Relaxed structures: amorphous Al63Mg37 oxide

A learned potential made each cell by melting and quenching, and DFT then relaxed it at 0 K.

A cell of the glass, with its volume free (Al26Mg16O55), relaxed in r2SCAN+rVV10:
97
Lattice="10.212 0 0 0 10.212 0 0 0 10.212" pbc="T T T"
Mg 1.827 3.195 0.044
O 3.096 6.949 0.235
Al 3.972 5.491 0.325
Al 0.867 0.364 0.381
Mg 1.153 7.39 0.362
O 0.078 3.906 0.475
Al 8.55 9.24 0.576
Al 3.472 8.619 0.707
O 5.615 5.888 0.774
O 5.97 3.286 1.04
O 8.28 5.133 1.133
O 9.484 0.647 1.197
Mg 7.641 1.84 1.189
Al 6.493 7.482 1.161
O 3.033 4.301 1.27
O 9.874 8.213 1.329
O 5.14 8.556 1.305
O 4.391 0.69 1.602
O 1.561 1.216 1.862
Al 6.609 4.896 1.872
Al 9.586 4.206 2.114
O 7.448 9.038 2.082
O 2.567 8.897 2.347
O 1.327 6.265 2.387
Mg 9.019 6.858 2.407
Al 5.795 9.871 2.427
O 8.731 2.736 2.499
Al 10.197 1.679 2.595
Mg 5.204 2.508 2.693
Al 2.11 4.71 2.703
O 6.979 6.604 2.69
Al 2.955 0.589 2.795
O 6.648 1.167 2.855
O 0.83 3.491 3.013
Al 1.478 7.801 3.291
O 6.428 4.085 3.47
O 9.184 5.239 3.514
O 3.55 2.174 3.622
Mg 8.716 9.416 3.581
O 5.057 9.213 3.914
O 9.987 7.918 4.046
O 9.662 0.833 4.069
Mg 7.79 1.958 4.272
Mg 6.283 7.558 4.254
O 2.788 4.671 4.364
Al 7.75 4.755 4.415
O 2.49 0.056 4.502
O 2.62 7.574 4.7
Mg 0.15 4.03 4.92
Al 3.64 9.032 4.929
O 7.412 9.039 4.938
Al 2.842 2.939 5.001
O 5.005 6.358 5.256
Mg 0.865 0.551 5.404
O 8.491 3.47 5.354
Al 3.266 6.08 5.359
O 7.619 6.197 5.47
Al 9.377 6.99 5.504
O 6.251 1.523 5.695
O 1.275 2.513 5.736
O 0.3 5.718 5.84
Al 6.289 9.978 5.842
O 4.661 9.199 6.408
O 3.809 3.094 6.501
Al 6.125 5.878 6.511
Al 5.462 2.575 6.835
O 9.17 8.021 6.893
O 6.266 4.171 6.976
O 2.932 5.784 7.019
O 1.225 9.917 7.15
Mg 8.201 3.561 7.315
O 6.823 9.8 7.595
O 9.007 1.767 7.662
Mg 0.745 2.15 7.727
Mg 0.83 5.665 7.694
Al 3.23 4.265 7.759
O 6.173 7.047 7.792
Al 5.464 8.649 7.943
Al 0.177 8.718 7.934
O 9.021 5.239 8.26
O 1.641 3.896 8.367
Mg 8.164 7.081 8.355
Al 8.108 0.499 8.481
O 5.329 2.041 8.542
Mg 2.619 10.092 8.501
O 0.67 7.262 8.734
O 4.361 4.446 9.122
O 4.342 9.323 9.136
O 9.445 9.666 9.14
O 7.598 3.369 9.324
O 1.603 1.448 9.362
Al 5.852 3.468 9.483
Al 8.867 4.465 9.804
Mg 5.288 0.618 9.949
O 7.245 0.472 10.069
O 7.604 7.821 10.055
O 1.938 9.258 10.143

A cell of the glass, with its volume free (Al26Mg16O55), relaxed in r2SCAN+rVV10:
97
Lattice="10.3803 0 0 0 10.3803 0 0 0 10.3803" pbc="T T T"
O 7.098 1.029 0.065
O 4.4 5.525 0.112
O 1.387 6.215 0.164
Mg 8.792 7.652 0.35
Al 1.808 7.97 0.38
Al 7.124 2.723 0.481
Mg 2.864 4.348 0.643
O 0.201 8.598 0.636
Al 5.802 6.362 0.716
O 5.325 8.082 0.764
Mg 10.33 2.38 1.009
Mg 6.404 9.88 1.058
O 1.046 3.878 1.277
O 8.589 2.955 1.352
O 2.647 9.047 1.442
O 3.494 1.752 1.454
Al 0.476 5.468 1.55
O 9.238 6.111 1.571
O 8.222 9.28 1.607
Al 9.915 9.765 1.742
O 6.072 2.89 1.891
Mg 2.365 0.375 2.3
O 0.429 0.907 2.291
O 6.429 6.106 2.438
Mg 4.234 8.582 2.421
Al 4.47 2.802 2.529
O 3.538 4.264 2.554
Al 8.135 5.851 2.892
O 1.238 6.204 2.955
O 5.862 9.775 2.967
Mg 7.72 2.672 3.07
O 3.966 6.897 3.318
Al 2.812 5.562 3.467
O 9.979 9.381 3.534
Mg 7.848 9.299 3.624
O 8.475 4.363 3.75
Mg 0.033 7.517 3.887
O 3.387 9.91 3.863
Al 10.156 0.8 4.048
Al 5.461 6.317 3.959
O 8.389 7.185 4.035
O 4.655 2.011 4.089
Al 5.006 0.295 4.22
O 8.358 1.067 4.209
O 0.343 2.603 4.659
O 5.613 4.857 4.901
Al 9.589 3.946 5.018
O 2.709 5.097 5.146
Al 2.303 9.331 5.131
O 1.185 0.338 5.212
O 1.424 7.797 5.329
Mg 4.421 3.356 5.593
O 10.241 5.509 5.579
O 5.588 7.295 5.557
O 5.896 10.211 5.677
Al 1.373 1.942 5.931
Al 1.503 6.069 5.902
Mg 8.582 6.609 5.917
Mg 7.309 1.51 6.207
O 8.651 3.232 6.274
Al 5.823 5.688 6.447
Al 5.14 8.817 6.446
O 3.403 9.138 6.484
O 2.86 2.559 6.572
O 5.844 2.648 6.784
O 8.608 8.289 6.769
O 7.343 5.89 7.25
O 0.58 1.941 7.551
O 4.757 4.957 7.618
O 1.739 6.315 7.631
Mg 2.156 8.246 7.642
Al 9.344 2.761 7.774
O 8.374 1.281 7.92
O 5.426 8.325 8.12
Al 9.62 8.415 8.139
O 0.689 9.398 8.119
Al 2.651 2.758 8.312
Al 5.588 3.46 8.275
Mg 7.216 7.657 8.278
Al 0.758 0.621 8.783
O 9.791 4.156 8.758
Mg 3.459 5.826 8.798
Al 0.681 5.462 8.923
O 9.736 6.782 8.873
O 2.132 4.253 9.042
Mg 8.127 5.201 8.984
O 4.268 2.702 9.191
O 8.353 9.063 9.242
O 2.307 1.225 9.289
Al 8.335 0.428 9.427
O 6.916 3.683 9.401
O 2.989 7.951 9.367
Al 4.573 8.665 9.642
O 7.196 6.577 10.032
O 9.968 0.884 10.055
O 4.795 10.298 10.074
Al 3.85 1.301 10.178

A cell of the glass, with its volume free (Al28Mg16O58), relaxed in r2SCAN+rVV10:
102
Lattice="10.4157 0 0 0 10.4157 0 0 0 10.4157" pbc="T T T"
O 8.595 0.047 0.038
O 9.332 7.911 0.049
Al 5.033 5.08 0.135
Al 4.913 8.136 0.057
O 9.244 5.117 0.224
O 8.079 2.849 0.379
Al 9.255 1.563 0.517
Mg 7.809 6.553 0.488
O 5.758 6.601 0.562
O 1.195 4.042 0.741
O 3.411 5.306 0.839
O 1.438 8.848 0.845
O 6.133 9.236 0.809
Mg 1.714 2.139 1.102
O 5.61 3.729 1.145
O 3.728 0.845 1.292
Al 0.006 8.019 1.397
Al 2.957 9.542 1.496
Al 10.334 4.93 1.583
O 3.947 8.034 1.688
Mg 5.722 0.548 1.778
O 10.378 1.519 1.835
O 0.677 6.481 1.965
Mg 7.343 3.187 2.189
O 7.73 7.024 2.349
Mg 4.043 3.871 2.385
Mg 2.638 6.602 2.384
Mg 5.851 7.56 2.392
O 7.429 1.185 2.635
O 9.84 8.842 2.888
Mg 9.247 0.382 2.983
O 9.598 4.158 2.981
O 2.378 2.578 3.075
O 2.399 10.079 3.07
O 5.012 0.045 3.493
Al 3.497 1.123 3.491
Al 8.534 7.826 3.624
Mg 0.379 2.669 3.684
O 3.286 5.07 3.801
O 7.059 4.199 3.861
O 4.586 2.778 4.018
Mg 1.127 8.996 4.054
O 5.235 7.095 4.193
O 2.592 7.659 4.229
Al 8.63 4.853 4.331
Mg 6.7 0.428 4.422
O 9.993 1.172 4.544
O 7.394 8.91 4.474
Mg 3.801 9.276 4.522
Al 2.869 3.519 4.742
O 9.096 6.541 4.679
Al 3.71 6.442 4.837
Al 5.996 3.331 4.986
O 3.157 0.675 5.187
O 1.178 3.705 5.249
Al 6.213 7.914 5.399
O 6.92 1.959 5.633
O 0.244 9.226 5.702
O 8.998 3.983 5.883
Al 10.403 0.486 6.083
O 4.958 8.935 6.082
Mg 9.978 7.531 6.202
O 5.657 4.354 6.331
O 3.431 3.075 6.488
Al 0.238 4.494 6.533
O 3.635 6.012 6.516
O 0.855 6.159 6.606
O 6.927 6.931 6.595
Al 3.08 1.355 6.745
Al 8.245 2.448 6.71
O 1.354 1.209 7.067
O 9.205 1.091 7.202
Al 4.185 4.459 7.389
Mg 6.929 5.079 7.582
Al 2.256 6.46 7.62
Al 4.259 9.011 7.677
O 3.992 0.383 7.946
O 9.232 7.884 7.905
O 2.666 8.21 7.866
Al 7.266 7.699 8.118
O 7.764 3.306 8.232
O 10.218 4.509 8.256
O 2.757 4.904 8.489
O 7.503 9.403 8.555
Al 0.875 1.157 8.738
O 5.36 8.082 8.732
O 5.26 4.407 8.924
O 7.61 6.216 9.004
Mg 9.763 6.354 9.036
O 0.537 9.823 9.01
Al 9.258 9.209 9.143
Al 9.152 3.684 9.413
O 1.395 6.759 9.458
Al 1.814 8.596 9.458
O 10.172 2.186 9.579
O 2.333 1.58 9.681
Mg 6.411 2.906 9.695
Al 3.888 0.732 9.778
O 5.712 1.084 9.963
O 3.492 9.349 10.036
Al 6.918 10.19 9.961
Al 2.059 5.141 10.073
